Relaxed structures: Si0.8125Ge0.1875/Si0.625Ge0.375 on Ge(001)

Each layer is strained to the substrate's lattice, and an alloy is one quasirandom cell.

A superlattice of the two layers (Ge25Si71), relaxed in r2SCAN:
96
Lattice="7.9903 0 0 0 7.9903 0 0 0 32.1801" pbc="T T T"
Si 3.953 0.001 0.646
Si 4.011 3.995 0.637
Si 7.974 3.993 0.649
Si 0.041 0.003 0.658
Si 2.001 0.006 2.016
Ge 2.002 3.989 2.003
Si 5.989 4.018 1.968
Ge 5.988 7.967 1.967
Ge 5.988 2.024 3.345
Si 2.001 6.014 3.346
Si 5.989 5.968 3.329
Si 2.002 1.975 3.361
Si 7.984 5.992 4.646
Si 0.023 1.998 4.68
Si 3.972 1.998 4.697
Si 4.001 5.992 4.661
Si 0.003 4.004 5.977
Si 3.993 4.004 5.996
Si 4.001 7.981 5.995
Si 7.986 7.982 5.976
Si 1.99 4.026 7.293
Si 6.002 3.997 7.31
Si 1.989 7.961 7.293
Si 6.002 7.989 7.31
Ge 1.971 2.003 8.63
Si 6.019 1.995 8.629
Si 1.971 5.99 8.627
Si 6.019 5.997 8.626
Ge 4.025 1.999 10.006
Si 7.963 1.999 9.995
Si 0.001 5.993 9.965
Ge 3.994 5.993 9.973
Si 7.963 4.005 11.297
Si 0.02 7.982 11.293
Si 3.976 7.981 11.347
Si 4.021 4.007 11.35
Ge 1.984 3.998 12.666
Si 6.006 4.029 12.658
Si 1.984 7.987 12.654
Ge 6.007 7.958 12.66
Si 1.986 1.966 14
Ge 6.007 2.026 14.022
Si 1.986 6.024 14.011
Si 6.006 5.967 14.033
Si 3.96 1.993 15.319
Si 3.988 5.997 15.311
Si 0.038 1.994 15.367
Si 0.009 5.996 15.359
Si 0.004 0.002 16.688
Ge 3.992 0.002 16.689
Si 0.044 3.993 16.668
Ge 3.95 3.994 16.668
Si 6.024 0.025 18.025
Ge 6.024 3.968 18.011
Si 1.967 7.989 18.037
Si 1.966 3.996 18.057
Si 1.98 1.988 19.365
Si 6.009 1.973 19.379
Si 1.981 6.001 19.36
Ge 6.008 6.016 19.386
Si 0.001 1.988 20.721
Si 3.993 1.987 20.656
Si 0.037 5.999 20.734
Si 3.959 6 20.678
Ge 3.987 0.002 22.045
Si 0.029 3.996 22.029
Ge 3.964 3.989 22.016
Si 0.006 7.986 22.057
Si 1.97 0.024 23.393
Si 1.97 3.97 23.391
Ge 6.019 4.027 23.389
Si 6.018 7.959 23.391
Si 1.98 1.993 24.713
Ge 6.01 1.969 24.741
Ge 2.008 5.997 24.737
Si 5.983 6.02 24.765
Ge 0.04 1.99 26.148
Ge 3.957 1.988 26.081
Si 4.012 6.002 26.091
Ge 7.971 6.002 26.156
Si 0.011 0.005 27.531
Si 0.027 3.992 27.499
Ge 3.968 4.019 27.462
Ge 3.984 7.967 27.495
Si 6.013 0.028 28.833
Si 1.977 4.004 28.846
Ge 6.014 3.967 28.841
Si 1.977 7.983 28.868
Si 1.995 2.005 30.168
Si 5.994 1.965 30.2
Si 1.989 5.986 30.18
Ge 6.001 6.027 30.202
Si 0.007 1.994 31.51
Si 3.987 1.994 31.501
Si 0.035 5.996 31.537
Si 3.961 5.996 31.518
